Relaxed surfaces of Ta3C2In2 (P-3m1)

Miller indices refer to the conventional cell with roughly a = 3.1 Å, c = 12.7 Å. A slab's termination, or an adsorbate's site, needn't be the most stable one. Unless it was free, the lattice is the bulk crystal's, which may come from another functional.

A (0001) slab with O added as an adsorbate (C8In8OTa12), relaxed in RPBE with the first 16 atoms held:
29
Lattice="6.3885 0 0 -3.1943 5.5326 0 0 0 24.7842" pbc="T T F"
In 0 0 6.076
In 3.194 0 6.076
In -1.597 2.766 6.076
In 1.597 2.766 6.076
Ta 0 1.844 8.634
Ta 3.194 1.844 8.634
Ta -1.597 4.611 8.634
Ta 1.597 4.611 8.634
C 1.597 0.922 9.824
C 4.791 0.922 9.824
C 0 3.688 9.824
C 3.194 3.688 9.824
Ta 0 0 11.142
Ta 3.194 0 11.142
Ta -1.597 2.766 11.142
Ta 1.597 2.766 11.142
C 0.006 1.841 12.455
C 3.188 1.841 12.455
C -1.597 4.617 12.455
C 1.597 4.611 12.456
Ta 4.791 0.924 13.637
Ta -0.002 3.687 13.637
Ta 3.196 3.687 13.637
Ta 1.597 0.922 13.658
In -1.597 2.766 16.128
In 1.597 2.78 16.147
In 0.012 5.526 16.147
In 3.182 5.526 16.147
O 1.597 4.611 17.353

A (0001) slab with O added as an adsorbate (C8In8OTa12), relaxed in RPBE with the first 16 atoms held:
29
Lattice="6.3885 0 0 -3.1943 5.5326 0 0 0 24.7842" pbc="T T F"
In 0 0 6.076
In 3.194 0 6.076
In -1.597 2.766 6.076
In 1.597 2.766 6.076
Ta 0 1.844 8.634
Ta 3.194 1.844 8.634
Ta -1.597 4.611 8.634
Ta 1.597 4.611 8.634
C 1.597 0.922 9.824
C 4.791 0.922 9.824
C 0 3.688 9.824
C 3.194 3.688 9.824
Ta 0 0 11.142
Ta 3.194 0 11.142
Ta -1.597 2.766 11.142
Ta 1.597 2.766 11.142
C 1.597 4.611 12.449
C -0.005 1.847 12.462
C 3.199 1.847 12.462
C -1.597 4.605 12.462
Ta 1.597 0.922 13.637
Ta 4.791 0.923 13.649
Ta -0.001 3.688 13.649
Ta 3.195 3.688 13.649
In -1.597 2.766 16.166
In 1.597 2.813 16.174
In 0.04 5.509 16.174
In 3.154 5.509 16.174
O 1.597 0.922 17.296

A (0001) slab with CH3 added as an adsorbate (C9H3In8Ta12), relaxed in RPBE with the first 16 atoms held:
32
Lattice="6.3885 0 0 -3.1943 5.5326 0 0 0 24.7842" pbc="T T F"
In 0 0 6.076
In 3.194 0 6.076
In -1.597 2.766 6.076
In 1.597 2.766 6.076
Ta 0 1.844 8.634
Ta 3.194 1.844 8.634
Ta -1.597 4.611 8.634
Ta 1.597 4.611 8.634
C 1.597 0.922 9.824
C 4.791 0.922 9.824
C 0 3.688 9.824
C 3.194 3.688 9.824
Ta 0 0 11.142
Ta 3.194 0 11.142
Ta -1.597 2.766 11.142
Ta 1.597 2.766 11.142
C 0 1.847 12.451
C 3.194 1.844 12.474
C -1.594 4.609 12.451
C 1.594 4.609 12.451
Ta 0 3.688 13.625
Ta 1.583 0.914 13.665
Ta 4.805 0.914 13.665
Ta 3.195 3.704 13.665
In 3.193 0.026 16.125
In 1.619 2.752 16.125
In 4.77 2.754 16.124
In 3.191 5.53 16.243
C 0.002 0.001 18.476
H 0.058 1.037 18.832
H -2.321 4.971 18.833
H 2.274 5.063 18.841
